Relaxed crystal structures

KVMoF6 (Pmmm), relaxed in r2SCAN+U:
{"group": "Pmmm", "cell": {"a": 5.719, "b": 5.96, "c": 4.141}, "sites": [["V", "1a", 0, 0, 0], ["Mo", "1f", 0.5, 0.5, 0], ["K", "1d", 0.5, 0, 0.5], ["F", "4y", 0.2673, 0.238, 0], ["F", "1c", 0, 0, 0.5], ["F", "1h", 0.5, 0.5, 0.5]]}

VReF6 (P4/mmm), relaxed in r2SCAN+U:
{"group": "P4/mmm", "cell": {"a": 5.647, "c": 3.987}, "sites": [["V", "1a", 0, 0, 0], ["Re", "1c", 0.5, 0.5, 0], ["F", "4j", 0.2559, 0.2559, 0], ["F", "1b", 0, 0, 0.5], ["F", "1d", 0.5, 0.5, 0.5]]}

VReF6 (P4/m), relaxed in r2SCAN+U:
{"group": "P4/m", "cell": {"a": 5.539, "c": 3.988}, "sites": [["V", "1a", 0, 0, 0], ["Re", "1c", 0.5, 0.5, 0], ["F", "4j", 0.3087, 0.2041, 0], ["F", "1b", 0, 0, 0.5], ["F", "1d", 0.5, 0.5, 0.5]]}
